Relaxed point defects in PaNi3 (R-3m)

Each is one defect in a periodic cell, named by the atoms that it adds and removes. Nearby atoms may have rearranged, and its site needn't be the most stable one. Unless it was free, the lattice is the bulk crystal's, which may come from another functional.

One Pa vacancy (Ni36Pa11), relaxed in r2SCAN:
47
Lattice="9.6814 0 0 -4.8407 8.3843 0 4.8407 -2.7948 8.1981" pbc="T T T"
Ni 2.372 1.369 0.025
Ni 7.31 1.369 0.025
Ni 4.841 2.795 0.008
Ni 4.841 5.646 0.025
Pa 9.681 0 0.485
Ni 3.632 2.097 2.006
Ni 6.049 2.097 2.006
Ni 0 4.203 2.033
Ni 4.841 4.19 2.006
Ni -1.201 6.283 2.033
Ni 1.201 6.283 2.033
Ni 2.453 -0.008 2.059
Ni 7.228 -0.008 2.059
Ni 1.219 2.129 2.059
Ni 8.462 2.129 2.059
Ni 3.607 6.264 2.059
Ni 6.074 6.264 2.059
Pa 4.841 0.052 3.41
Pa 2.466 4.166 3.41
Pa 7.216 4.166 3.41
Ni 0 2.836 4.101
Ni 4.841 2.795 4.086
Ni -2.384 6.966 4.101
Ni 2.384 6.966 4.101
Pa 2.128 1.228 4.605
Pa 7.554 1.228 4.605
Pa 4.841 5.928 4.605
Pa 0 5.59 4.997
Ni 4.841 1.403 6.09
Ni 3.636 3.49 6.09
Ni 6.046 3.49 6.09
Ni 3.625 -0.678 6.17
Ni 6.056 -0.678 6.17
Ni 8.467 -0.701 6.217
Ni 10.896 -0.701 6.217
Ni 9.681 1.402 6.217
Ni 1.226 3.478 6.17
Ni 8.456 3.478 6.17
Ni 2.441 5.584 6.17
Ni 7.24 5.584 6.17
Pa 2.449 1.414 8.14
Pa 7.233 1.414 8.14
Pa 4.841 5.557 8.14
Ni 4.841 0.011 8.174
Ni 4.841 2.795 8.173
Ni 2.43 4.187 8.174
Ni 7.251 4.187 8.174

One Ni vacancy (Ni35Pa12), relaxed in r2SCAN:
47
Lattice="9.6814 0 0 -4.8407 8.3843 0 4.8407 -2.7948 8.1981" pbc="T T T"
Pa 9.681 0 0.019
Pa 4.841 0.098 0.008
Ni 2.405 1.389 0.015
Ni 7.276 1.389 0.015
Pa 2.505 4.143 0.008
Pa 7.176 4.143 0.008
Ni 0 5.59 0.009
Ni 4.841 5.607 0.015
Ni 2.423 -0.006 2.022
Ni 7.258 -0.006 2.022
Ni 1.206 2.102 2.022
Ni 3.635 2.099 1.994
Ni 6.046 2.099 1.994
Ni 8.475 2.102 2.022
Ni 0 4.193 2.019
Ni 4.841 4.187 1.994
Ni -1.21 6.288 2.019
Ni 1.21 6.288 2.019
Ni 3.624 6.289 2.022
Ni 6.058 6.289 2.022
Pa 4.841 -0.013 3.429
Pa 2.409 4.199 3.429
Pa 7.272 4.199 3.429
Pa 9.681 0 3.45
Ni 0 2.796 4.094
Ni 4.841 2.795 4.075
Ni -2.419 6.986 4.094
Ni 2.419 6.986 4.094
Pa 2.425 1.4 4.779
Pa 7.257 1.4 4.779
Pa 0 5.59 4.791
Pa 4.841 5.585 4.779
Ni 3.625 -0.697 6.181
Ni 6.056 -0.697 6.181
Ni 8.469 -0.7 6.208
Ni 10.894 -0.7 6.208
Ni 4.841 1.405 6.17
Ni 9.681 1.4 6.208
Ni 1.209 3.488 6.181
Ni 3.637 3.489 6.17
Ni 6.044 3.489 6.17
Ni 8.472 3.488 6.181
Ni 2.425 5.593 6.181
Ni 7.256 5.593 6.181
Ni 4.841 0.023 8.184
Ni 2.44 4.181 8.184
Ni 7.241 4.181 8.184
